Relaxed structures: Pa-3 PtP2(110) on Pnma LaFeO3(100)

1 cell of PtP2(110) on 1 of LaFeO3(100), with [001] along [001]; the film is strained by −3.1% and −3.2% in the plane and +2.2% along its normal. The learned potential PET-MAD placed the film on the substrate, for up to three pairs of terminations. DFT then relaxed up to 6 Å on each side of the interface, with the rest of the substrate held and the rest of the film rigid, and the same atoms of each slab alone.

The interface (14 Fe, 14 La, 42 O, 44 P and 22 Pt atoms), relaxed in r2SCAN+rVV10:
136
Lattice="5.5332 0 0 0 7.8196 0 0 0 56" pbc="T T F"
O 3.807 0.089 6.966
O 3.803 3.819 6.965
O 0.402 1.957 7.836
La 2.934 5.866 7.796
Fe 5.383 0.086 8.01
La 2.817 1.957 8.018
Fe 5.381 3.827 8.009
O 5.338 5.861 8.002
O 1.54 4.141 9.036
O 1.538 7.588 9.032
O 4.352 0.262 9.604
O 4.351 3.643 9.603
La 0.08 5.864 10.486
O 2.384 1.955 10.628
Fe 2.748 0.021 10.666
Fe 2.749 3.89 10.666
O 3.104 5.865 10.654
La 5.513 1.955 10.87
O 1.223 4.206 11.889
O 1.223 7.522 11.89
O 3.972 0.311 12.23
O 3.972 3.599 12.23
La 2.731 5.865 13.268
Fe 0 0 13.434
O 0.413 1.955 13.356
Fe 0 3.91 13.434
O 5.12 5.865 13.511
La 2.802 1.955 13.599
O 1.561 4.221 14.637
O 1.561 7.508 14.637
O 4.328 0.311 15.002
O 4.328 3.599 15.002
La 0.035 5.865 16.04
O 2.353 1.955 16.128
Fe 2.767 0 16.205
Fe 2.767 3.91 16.205
O 3.18 5.865 16.283
La 5.498 1.955 16.371
O 1.206 4.221 17.409
O 1.206 7.508 17.409
O 3.972 0.311 17.774
O 3.972 3.599 17.774
La 2.731 5.865 18.811
O 0.413 1.955 18.899
Fe 0 0 18.977
Fe 0 3.91 18.977
La 2.802 1.955 19.143
O 5.12 5.865 19.055
O 1.561 4.221 20.181
O 1.561 7.508 20.181
O 4.32 0.287 20.543
O 4.328 3.614 20.563
La 0.019 5.881 21.557
O 2.381 1.957 21.665
Fe 2.767 3.908 21.747
O 3.151 5.852 21.831
Fe 2.772 7.809 21.759
La 5.49 1.932 21.898
O 1.141 4.171 22.847
O 1.172 7.57 22.873
O 3.912 0.279 23.358
O 3.862 3.62 23.441
O 0.275 1.949 24.316
Fe 0.019 3.969 24.381
La 2.737 5.826 24.385
O 5.135 5.87 24.384
Fe 0.022 7.743 24.445
La 2.629 1.913 24.676
O 1.527 4.015 25.512
O 1.762 7.626 25.524
P 4.705 0.626 26.737
P 3.646 4.471 27.342
Pt 1.323 0.048 27.602
Pt 1.516 3.544 27.586
P 4.875 2.696 27.663
P 3.508 7.675 28.384
P 0.81 5.693 28.507
Pt 4.2 5.635 29.489
P 2.009 2.638 29.605
P 0.803 0.872 29.662
Pt 4.165 1.751 29.696
P 2.002 5.664 30.382
P 4.78 3.738 30.752
Pt 1.404 3.727 31.633
P 4.761 6.697 31.618
Pt 1.404 7.595 31.649
P 3.566 0.659 31.682
P 3.567 3.708 32.54
P 0.801 1.755 32.816
Pt 4.171 1.754 33.71
P 0.808 4.778 33.709
Pt 4.17 5.664 33.709
P 1.999 6.552 33.709
P 2.007 1.753 34.605
P 4.772 7.619 34.879
P 4.767 2.822 35.775
Pt 1.404 3.711 35.774
P 3.576 4.596 35.774
Pt 1.403 7.617 35.774
P 3.567 7.618 36.669
P 0.801 5.664 36.945
P 0.808 0.868 37.838
Pt 4.17 1.754 37.839
P 1.999 2.642 37.839
Pt 4.171 5.663 37.84
P 2.007 5.663 38.735
P 4.772 3.709 39.009
P 3.576 0.686 39.904
Pt 1.403 3.707 39.904
P 4.767 6.732 39.905
Pt 1.404 7.62 39.903
P 3.567 3.708 40.799
P 0.801 1.755 41.075
Pt 4.171 1.754 41.969
P 0.808 4.778 41.968
Pt 4.17 5.664 41.968
P 1.999 6.552 41.969
P 2.007 1.753 42.865
P 4.772 7.619 43.139
P 4.775 2.862 43.989
Pt 1.406 3.736 44.019
Pt 1.406 7.6 44.041
P 3.584 4.634 44.06
P 3.574 7.587 44.934
P 0.808 5.66 45.309
Pt 4.186 1.768 45.964
P 2.027 2.618 45.989
P 0.789 0.887 46.056
Pt 4.157 5.68 46.208
P 2.003 5.624 47.182
P 4.802 3.635 47.368
P 3.503 0.837 48.046
Pt 1.512 3.49 48.03
Pt 1.368 7.72 48.018
P 4.769 6.866 48.304
P 3.568 2.851 49.076

The strained slab of Pa-3 PtP2(110) alone (44 P and 22 Pt atoms), relaxed in r2SCAN+rVV10:
66
Lattice="5.5332 0 0 0 7.8196 0 0 0 35.84" pbc="T T F"
P 4.661 0.636 6.652
P 3.503 4.464 7.444
Pt 1.265 0.023 7.748
P 4.777 2.671 7.686
Pt 1.39 3.601 7.763
P 3.519 7.695 8.405
P 0.758 5.698 8.567
Pt 4.157 5.64 9.554
P 2.023 2.624 9.69
P 0.79 0.9 9.769
Pt 4.16 1.743 9.768
P 1.974 5.669 10.443
P 4.755 3.744 10.82
Pt 1.387 3.734 11.713
P 4.747 6.693 11.694
Pt 1.396 7.597 11.73
P 3.564 0.656 11.766
P 3.556 3.71 12.62
P 0.79 1.756 12.896
Pt 4.16 1.755 13.79
P 0.797 4.78 13.789
Pt 4.159 5.666 13.789
P 1.988 6.553 13.789
P 1.996 1.755 14.685
P 4.761 7.621 14.959
P 4.756 2.824 15.855
Pt 1.393 3.712 15.854
P 3.565 4.598 15.854
Pt 1.392 7.619 15.854
P 3.556 7.62 16.749
P 0.79 5.666 17.025
P 0.797 0.87 17.918
Pt 4.159 1.756 17.919
P 1.988 2.644 17.919
Pt 4.16 5.665 17.919
P 1.996 5.665 18.815
P 4.761 3.711 19.089
P 3.565 0.688 19.984
Pt 1.392 3.709 19.984
P 4.756 6.734 19.985
Pt 1.393 7.622 19.983
P 3.556 3.71 20.879
P 0.79 1.756 21.155
Pt 4.16 1.755 22.049
P 0.797 4.78 22.048
Pt 4.159 5.666 22.049
P 1.988 6.553 22.049
P 1.996 1.755 22.945
P 4.761 7.621 23.218
P 4.764 2.864 24.069
Pt 1.395 3.737 24.099
P 3.573 4.636 24.14
Pt 1.395 7.602 24.12
P 3.562 7.588 25.014
P 0.796 5.662 25.389
Pt 4.175 1.77 26.044
P 0.778 0.889 26.136
P 2.016 2.62 26.069
Pt 4.146 5.682 26.288
P 1.992 5.626 27.262
P 4.791 3.637 27.448
P 3.492 0.839 28.126
Pt 1.501 3.492 28.11
Pt 1.357 7.722 28.098
P 4.758 6.868 28.384
P 3.557 2.853 29.156

The interface (14 Fe, 14 La, 42 O, 44 P and 22 Pt atoms), relaxed in r2SCAN+rVV10:
136
Lattice="5.5332 0 0 0 7.8196 0 0 0 56" pbc="T T F"
O 3.826 0.021 7.119
O 2.05 3.878 7.062
Fe 0.411 3.865 8.009
O 5.289 5.624 8.009
Fe 5.365 0.057 8.13
O 0.181 1.993 8.054
La 2.92 5.769 8.088
La 2.816 1.887 8.172
O 1.488 7.561 9.006
O 4.061 3.632 9.521
O 1.283 4.092 9.651
O 4.355 0.176 9.765
La 0.024 5.834 10.703
O 2.352 1.876 10.778
O 3.069 5.876 10.834
Fe 2.776 0.005 10.901
La 5.479 2.037 10.922
Fe 2.728 3.854 10.875
O 1.2 7.496 12.027
O 1.254 4.212 12.17
O 3.972 0.311 12.4
O 3.972 3.599 12.4
La 2.731 5.865 13.438
O 0.413 1.955 13.526
Fe 0 0 13.604
Fe 0 3.91 13.604
O 5.12 5.865 13.681
La 2.802 1.955 13.769
O 1.561 4.221 14.807
O 1.561 7.508 14.807
O 4.328 0.311 15.172
O 4.328 3.599 15.172
La 0.035 5.865 16.21
O 2.353 1.955 16.298
Fe 2.767 0 16.375
Fe 2.767 3.91 16.375
La 5.498 1.955 16.541
O 3.18 5.865 16.453
O 1.206 4.221 17.579
O 1.206 7.508 17.579
O 3.972 0.311 17.944
O 3.972 3.599 17.944
La 2.731 5.865 18.981
Fe 0 0 19.147
O 0.413 1.955 19.069
Fe 0 3.91 19.147
O 5.12 5.865 19.225
La 2.802 1.955 19.313
O 1.561 4.221 20.351
O 1.561 7.508 20.351
O 4.324 0.324 20.691
O 4.308 3.602 20.656
La 0.036 5.817 21.819
Fe 2.777 7.807 21.847
O 2.375 1.984 21.87
Fe 2.811 3.953 21.904
O 3.173 5.883 21.947
La 5.488 1.976 22.017
O 1.212 7.549 23.01
O 4.122 3.674 23.316
O 3.957 0.297 23.435
O 1.43 4.207 23.367
O 0.296 2.025 24.473
La 2.68 1.985 24.532
O 5.161 5.883 24.473
La 2.773 5.976 24.526
Fe 0.055 0.022 24.562
Fe 0.003 3.973 24.765
O 1.745 0.033 25.581
O 3.88 3.429 26.022
P 4.459 7.773 26.726
P 3.289 4.039 27.373
Pt 1.144 4.729 27.406
Pt 1.081 0.45 27.578
P 4.629 5.746 27.612
P 3.243 0.712 28.364
P 0.51 2.637 28.411
Pt 3.896 2.754 29.414
P 1.727 5.717 29.534
P 0.528 7.492 29.644
Pt 3.888 6.629 29.662
P 1.693 2.72 30.317
P 4.492 4.64 30.707
Pt 1.114 0.793 31.605
P 4.468 1.694 31.567
Pt 1.116 4.658 31.585
P 3.274 7.726 31.638
P 3.277 4.675 32.494
P 0.51 6.629 32.77
P 1.708 1.832 33.663
Pt 3.879 2.719 33.663
P 0.517 3.605 33.663
Pt 3.88 6.63 33.664
P 1.717 6.63 34.559
P 4.481 0.764 34.833
Pt 1.112 0.766 35.728
P 3.285 3.787 35.728
Pt 1.113 4.673 35.728
P 4.476 5.561 35.729
P 3.277 0.765 36.623
P 0.51 2.719 36.899
Pt 3.88 2.72 37.794
P 1.708 5.742 37.793
Pt 3.879 6.629 37.793
P 0.517 7.515 37.792
P 1.717 2.72 38.689
P 4.481 4.674 38.963
Pt 1.113 0.763 39.858
P 4.476 1.651 39.859
Pt 1.112 4.676 39.858
P 3.285 7.697 39.858
P 3.277 4.675 40.753
P 0.51 6.629 41.029
P 1.708 1.832 41.923
Pt 3.879 2.719 41.923
P 0.517 3.605 41.922
Pt 3.88 6.63 41.923
P 1.717 6.63 42.819
P 4.481 0.764 43.093
P 4.485 5.521 43.943
Pt 1.115 0.783 43.994
P 3.293 3.749 44.014
Pt 1.116 4.648 43.973
P 3.283 0.797 44.888
P 0.517 2.723 45.263
P 1.736 5.765 45.943
Pt 3.895 6.615 45.918
P 0.499 7.496 46.01
Pt 3.867 2.703 46.162
P 1.713 2.759 47.136
P 4.511 4.748 47.322
Pt 1.077 0.663 47.972
Pt 1.221 4.893 47.984
P 3.213 7.546 48
P 4.478 1.517 48.258
P 3.277 5.533 49.03
